Relaxed structures from a DFT study of the etch step (*O)3Si(OH) + H2O(g) → (*O)2Si(OH)2 + *OH (H2O breaking the Si-O back bond, with a neighbouring group of the surface as the proton's relay) on amorphous SiO2 with 4.1 OH per nm²

They can include metastable forms, forms that only their symmetry keeps from distorting, and reference structures, such as a clean host or a free molecule. Many lattices were held, and may come from another functional. Learned potentials proposed many of the starting structures, and made any amorphous part.

A slab (14 H, 61 O and 29 Si atoms), relaxed in r2SCAN+rVV10 with the first 34 atoms held:
104
Lattice="12.0481 0 0 -0.1842 12.0409 0 0 0 27.5" pbc="T T F"
H 6.495 8.504 6
H 1.397 2.37 6.221
H 5.891 4.253 6.189
H 11.44 11.547 6.235
O 0.269 11.591 6.618
O 0.771 2.226 6.933
O 8.161 3.645 7.092
H 10.633 4.226 7.212
Si 6.606 3.958 7.436
Si 6.571 8.685 7.449
Si 0.771 0.764 7.654
O 7.192 10.182 7.743
H 2.94 4.14 7.884
Si 9.444 3.98 8.027
O 5.941 2.668 8.148
O 7.549 7.546 8.092
O 5.076 8.57 8.086
O 2.237 0.405 8.21
O 6.488 5.182 8.481
O 9.145 0.083 8.704
O 11.695 0.874 8.784
O 9.067 5.368 8.81
O 3.884 10.753 8.875
O 9.703 2.679 8.951
Si 7.654 6.183 8.968
Si 7.948 10.878 9
Si 3.326 0.06 9.347
Si 10.2 1.178 9.301
Si 4.285 9.267 9.312
O 8.806 9.659 9.647
O 2.968 8.441 9.835
O 6.863 11.426 10.101
O 5.329 9.28 10.562
O 2.308 11.819 10.685
Si 2.96 4.267 9.35
O 2.976 5.867 9.488
Si 5.351 2.513 9.646
O 4.481 1.149 9.658
O 4.332 3.708 10.004
O 1.729 3.578 10.18
O 7.351 6.429 10.545
Si 2.859 7.019 10.582
O 6.61 2.638 10.654
O 10.27 1.045 10.903
Si 9.252 9.5 11.202
O 1.441 6.795 11.335
O 10.792 9.892 11.418
O 4.157 7.032 11.57
Si 1.273 3.253 11.716
O 9.008 8.005 11.739
Si 7.143 11.519 11.712
O 11.709 3.096 11.75
O 9.033 3.141 11.909
Si 4.977 8.406 11.908
Si 10.38 2.209 12.034
Si 7.528 2.508 11.98
Si 7.682 7.107 11.97
Si 2.042 0.272 12.149
O 8.319 10.485 12.077
O 7.825 0.933 12.164
O 2.014 1.898 12.243
O 0.36 11.762 12.315
O 6.42 8.007 12.492
O 1.678 4.531 12.661
Si 11.62 10.413 12.7
O 5.913 11.235 12.736
Si 1.216 6.088 12.78
O 4.014 9.238 12.895
O 0.576 9.21 13.104
O 7.971 6.094 13.194
O 6.707 3.052 13.251
O 2.794 11.61 13.273
O 11.747 6.16 13.363
O 10.483 1.509 13.474
O 2.062 7.051 13.804
O 10.652 10.882 13.918
Si 3.436 10.295 13.977
Si 1.306 8.415 14.323
Si 5.998 11.445 14.37
Si 10.742 0.344 14.566
O 6.249 0.944 14.787
Si 6.674 2.505 14.791
Si 8.234 6.514 14.756
Si 11.29 6.588 14.887
O 9.754 7.033 14.894
O 2.378 9.474 14.912
O 4.64 10.774 14.937
H 7.409 9.749 14.979
O 7.304 10.719 15.012
H 6.397 7.691 15.215
O 7.348 7.829 15.189
O 0.081 0.771 15.295
O 0.161 7.875 15.338
O 8.155 2.685 15.444
H 8.635 11.695 15.493
O 9.513 0.34 15.63
H 8.693 1.879 15.612
O 5.578 3.334 15.636
H 8.266 4.434 15.705
O 7.829 5.311 15.743
H 5.902 4.188 15.947
O 11.418 5.345 15.912
H 0.187 4.847 15.98
H 0.338 0.293 16.087

A slab (14 H, 61 O and 29 Si atoms), relaxed in r2SCAN+rVV10 with the first 34 atoms held:
104
Lattice="12.0481 0 0 -0.1842 12.0409 0 0 0 27.5" pbc="T T F"
H 6.495 8.504 6
H 1.397 2.37 6.221
H 5.891 4.253 6.189
H 11.44 11.547 6.235
O 0.269 11.591 6.618
O 0.771 2.226 6.933
O 8.161 3.645 7.092
H 10.633 4.226 7.212
Si 6.606 3.958 7.436
Si 6.571 8.685 7.449
Si 0.771 0.764 7.654
O 7.192 10.182 7.743
H 2.94 4.14 7.884
Si 9.444 3.98 8.027
O 5.941 2.668 8.148
O 7.549 7.546 8.092
O 5.076 8.57 8.086
O 2.237 0.405 8.21
O 6.488 5.182 8.481
O 9.145 0.083 8.704
O 11.695 0.874 8.784
O 9.067 5.368 8.81
O 3.884 10.753 8.875
O 9.703 2.679 8.951
Si 7.654 6.183 8.968
Si 7.948 10.878 9
Si 3.326 0.06 9.347
Si 10.2 1.178 9.301
Si 4.285 9.267 9.312
O 8.806 9.659 9.647
O 2.968 8.441 9.835
O 6.863 11.426 10.101
O 5.329 9.28 10.562
O 2.308 11.819 10.685
Si 2.962 4.271 9.351
O 2.985 5.869 9.492
Si 5.351 2.513 9.645
O 4.481 1.15 9.66
O 4.332 3.707 10.007
O 1.733 3.58 10.184
O 7.356 6.43 10.545
Si 2.868 7.021 10.589
O 6.608 2.642 10.657
O 10.276 1.046 10.903
Si 9.257 9.501 11.2
O 1.451 6.786 11.344
O 10.801 9.893 11.401
O 4.167 7.036 11.575
Si 1.281 3.254 11.72
O 9.02 8.006 11.737
Si 7.142 11.512 11.712
O 11.717 3.096 11.757
O 9.041 3.139 11.905
Si 4.986 8.414 11.917
Si 10.389 2.207 12.034
Si 7.54 2.502 11.969
Si 7.686 7.116 11.97
Si 2.042 0.269 12.149
O 8.332 10.494 12.072
O 7.825 0.93 12.161
O 2.021 1.897 12.247
O 0.358 11.764 12.314
O 6.439 8.034 12.481
O 1.698 4.525 12.671
Si 11.626 10.404 12.687
O 5.908 11.234 12.727
Si 1.22 6.081 12.789
O 4.002 9.245 12.886
O 0.584 9.203 13.086
O 7.968 6.106 13.194
O 6.735 3.057 13.254
O 2.788 11.613 13.277
O 11.75 6.153 13.364
O 10.484 1.508 13.477
O 2.061 7.045 13.816
O 10.652 10.859 13.905
Si 3.435 10.294 13.977
Si 1.306 8.418 14.316
Si 6.002 11.418 14.368
Si 10.724 0.32 14.547
O 6.228 0.938 14.762
Si 6.648 2.49 14.777
Si 8.207 6.535 14.761
Si 11.306 6.578 14.895
O 9.758 6.954 14.903
O 2.368 9.482 14.911
O 4.628 10.786 14.935
O 7.239 10.584 14.984
H 7.318 8.64 15.093
H 4.777 3.659 15.151
H 8.047 11.095 15.226
O 0.059 0.717 15.307
O 7.228 7.691 15.286
O 0.152 7.891 15.33
O 9.44 0.23 15.544
O 8.074 2.545 15.562
O 5.599 3.429 15.594
H 8.99 1.092 15.703
H 8.397 3.458 15.701
O 7.94 5.221 15.694
O 11.534 5.352 15.927
H 7.028 5.093 15.99
H 0.331 0.175 16.051
H 0.319 5.277 16.395

A slab (14 H, 61 O and 29 Si atoms), relaxed in r2SCAN+rVV10 with the first 34 atoms held:
104
Lattice="12.0481 0 0 -0.1842 12.0409 0 0 0 27.5" pbc="T T F"
H 6.495 8.504 6
H 1.397 2.37 6.221
H 5.891 4.253 6.189
H 11.44 11.547 6.235
O 0.269 11.591 6.618
O 0.771 2.226 6.933
O 8.161 3.645 7.092
H 10.633 4.226 7.212
Si 6.606 3.958 7.436
Si 6.571 8.685 7.449
Si 0.771 0.764 7.654
O 7.192 10.182 7.743
H 2.94 4.14 7.884
Si 9.444 3.98 8.027
O 5.941 2.668 8.148
O 7.549 7.546 8.092
O 5.076 8.57 8.086
O 2.237 0.405 8.21
O 6.488 5.182 8.481
O 9.145 0.083 8.704
O 11.695 0.874 8.784
O 9.067 5.368 8.81
O 3.884 10.753 8.875
O 9.703 2.679 8.951
Si 7.654 6.183 8.968
Si 7.948 10.878 9
Si 3.326 0.06 9.347
Si 10.2 1.178 9.301
Si 4.285 9.267 9.312
O 8.806 9.659 9.647
O 2.968 8.441 9.835
O 6.863 11.426 10.101
O 5.329 9.28 10.562
O 2.308 11.819 10.685
Si 2.961 4.274 9.349
O 2.984 5.872 9.488
Si 5.348 2.513 9.644
O 4.48 1.149 9.658
O 4.328 3.706 10.004
O 1.726 3.594 10.184
O 7.349 6.422 10.547
Si 2.871 7.022 10.587
O 6.604 2.637 10.654
O 10.275 1.056 10.905
Si 9.254 9.497 11.202
O 1.455 6.792 11.346
O 10.795 9.891 11.425
O 4.169 7.036 11.572
O 11.702 3.123 11.749
Si 1.27 3.267 11.717
O 9.009 7.999 11.727
Si 7.143 11.51 11.711
O 9.019 3.148 11.904
Si 4.984 8.413 11.917
Si 10.375 2.231 12.024
Si 7.521 2.5 11.977
Si 7.677 7.109 11.971
Si 2.04 0.278 12.145
O 8.334 10.494 12.073
O 7.822 0.928 12.161
O 2 1.904 12.237
O 0.359 11.767 12.322
O 6.434 8.028 12.491
O 1.685 4.532 12.677
Si 11.615 10.42 12.708
O 5.916 11.208 12.726
Si 1.244 6.094 12.795
O 3.993 9.25 12.875
O 0.568 9.214 13.113
O 7.972 6.101 13.201
O 6.702 3.043 13.251
O 2.796 11.629 13.271
O 11.775 6.163 13.392
O 10.479 1.55 13.477
O 2.082 7.07 13.809
O 10.647 10.899 13.924
Si 3.444 10.309 13.967
Si 1.335 8.438 14.321
Si 6.02 11.38 14.367
Si 10.683 0.362 14.552
Si 8.297 6.568 14.735
O 9.765 7.287 14.738
O 6.267 0.89 14.764
Si 6.539 2.477 14.764
Si 11.256 6.72 14.842
O 2.38 9.51 14.913
O 4.637 10.77 14.934
O 7.233 10.515 14.99
H 7.219 8.507 15.182
H 8.039 11.029 15.221
O 12.034 0.783 15.357
O 5.312 3.328 15.384
O 7.201 7.552 15.366
O 0.201 7.909 15.357
O 9.366 0.278 15.504
O 7.923 2.621 15.617
H 8.902 1.131 15.662
H 8.2 3.564 15.673
O 8.439 5.228 15.671
O 11.186 5.503 15.936
H 11.903 4.865 15.99
H 0.284 0.2 16.059
H 9.325 5.194 16.076
H 5.192 3.312 16.336

A slab (14 H, 61 O and 29 Si atoms), relaxed in r2SCAN+rVV10 with the first 34 atoms held:
104
Lattice="12.0481 0 0 -0.1842 12.0409 0 0 0 27.5" pbc="T T F"
H 6.495 8.504 6
H 1.397 2.37 6.221
H 5.891 4.253 6.189
H 11.44 11.547 6.236
O 0.269 11.59 6.618
O 0.771 2.226 6.933
O 8.161 3.645 7.092
H 10.634 4.226 7.212
Si 6.606 3.958 7.436
Si 6.571 8.685 7.449
Si 0.771 0.764 7.654
O 7.192 10.182 7.744
H 2.94 4.14 7.884
Si 9.444 3.98 8.027
O 5.941 2.668 8.148
O 7.549 7.546 8.092
O 5.076 8.57 8.086
O 2.237 0.405 8.21
O 6.488 5.182 8.481
O 9.145 0.083 8.704
O 11.695 0.874 8.784
O 9.067 5.368 8.81
O 3.884 10.753 8.875
O 9.703 2.679 8.951
Si 7.654 6.183 8.968
Si 7.948 10.878 9
Si 3.326 0.06 9.346
Si 10.2 1.178 9.301
Si 4.285 9.267 9.312
O 8.806 9.659 9.647
O 2.968 8.441 9.835
O 6.863 11.426 10.101
O 5.329 9.28 10.562
O 2.308 11.819 10.685
Si 2.962 4.273 9.35
O 2.983 5.872 9.492
Si 5.35 2.512 9.643
O 4.479 1.15 9.659
O 4.33 3.706 10.008
O 1.73 3.593 10.185
O 7.348 6.421 10.547
O 6.609 2.636 10.648
Si 2.869 7.022 10.59
O 10.28 1.058 10.905
Si 9.254 9.498 11.203
O 1.452 6.788 11.35
O 10.794 9.892 11.429
O 4.167 7.035 11.576
Si 1.274 3.265 11.719
O 9.009 7.999 11.727
Si 7.143 11.512 11.712
O 11.708 3.126 11.751
O 9.026 3.15 11.899
Si 4.983 8.415 11.917
Si 10.38 2.231 12.025
Si 7.528 2.502 11.97
Si 7.677 7.109 11.97
Si 2.042 0.275 12.147
O 8.332 10.494 12.073
O 7.825 0.93 12.159
O 2.007 1.903 12.24
O 0.362 11.764 12.325
O 6.433 8.027 12.49
O 1.702 4.53 12.68
Si 11.612 10.42 12.714
O 5.914 11.213 12.724
Si 1.244 6.091 12.802
O 3.991 9.25 12.874
O 0.562 9.211 13.121
O 6.703 3.055 13.238
O 7.966 6.101 13.203
O 2.8 11.628 13.272
O 11.782 6.15 13.41
O 10.485 1.551 13.476
O 2.088 7.068 13.811
O 10.644 10.904 13.928
Si 3.448 10.309 13.97
Si 1.338 8.438 14.325
Si 6.017 11.395 14.366
Si 10.685 0.367 14.558
O 6.243 0.909 14.747
Si 8.299 6.579 14.734
O 9.77 7.287 14.724
Si 6.533 2.49 14.761
H 4.79 3.865 14.888
Si 11.258 6.718 14.857
O 2.383 9.509 14.913
O 4.642 10.769 14.934
O 7.24 10.543 14.986
H 7.236 8.534 15.172
H 8.041 11.062 15.226
O -0.008 0.784 15.356
O 7.208 7.578 15.351
O 0.21 7.903 15.365
O 9.369 0.291 15.51
O 5.342 3.328 15.46
O 7.915 2.621 15.608
H 8.905 1.145 15.669
H 8.18 3.564 15.696
O 8.421 5.241 15.672
O 11.164 5.522 15.967
H 0.262 0.236 16.098
H 9.282 5.217 16.124
H 11.937 5.002 16.198
